Relaxed surfaces of HgIAsO3 (R-3)

Miller indices refer to the conventional cell with roughly a = 4.9 Å, c = 39.0 Å. A slab's termination, or an adsorbate's site, needn't be the most stable one. Unless it was free, the lattice is the bulk crystal's, which may come from another functional.

A (0001) slab (2 As, 2 Hg, 2 I and 6 O atoms), relaxed in r2SCAN+rVV10 with the first 8 atoms held:
12
Lattice="4.835 0 0 -2.4175 4.1872 0 0 0 24.5135" pbc="T T F"
O 1.82 0 11.232
O -0.91 1.577 11.232
O 1.507 2.611 11.232
As 2.418 1.396 12.257
As 0 2.791 12.257
O 3.015 0 13.281
O 0.91 1.577 13.281
O -1.507 2.611 13.281
I 0 0 7.148
Hg 0 0 9.707
Hg 0 0 14.806
I 0 0 17.366
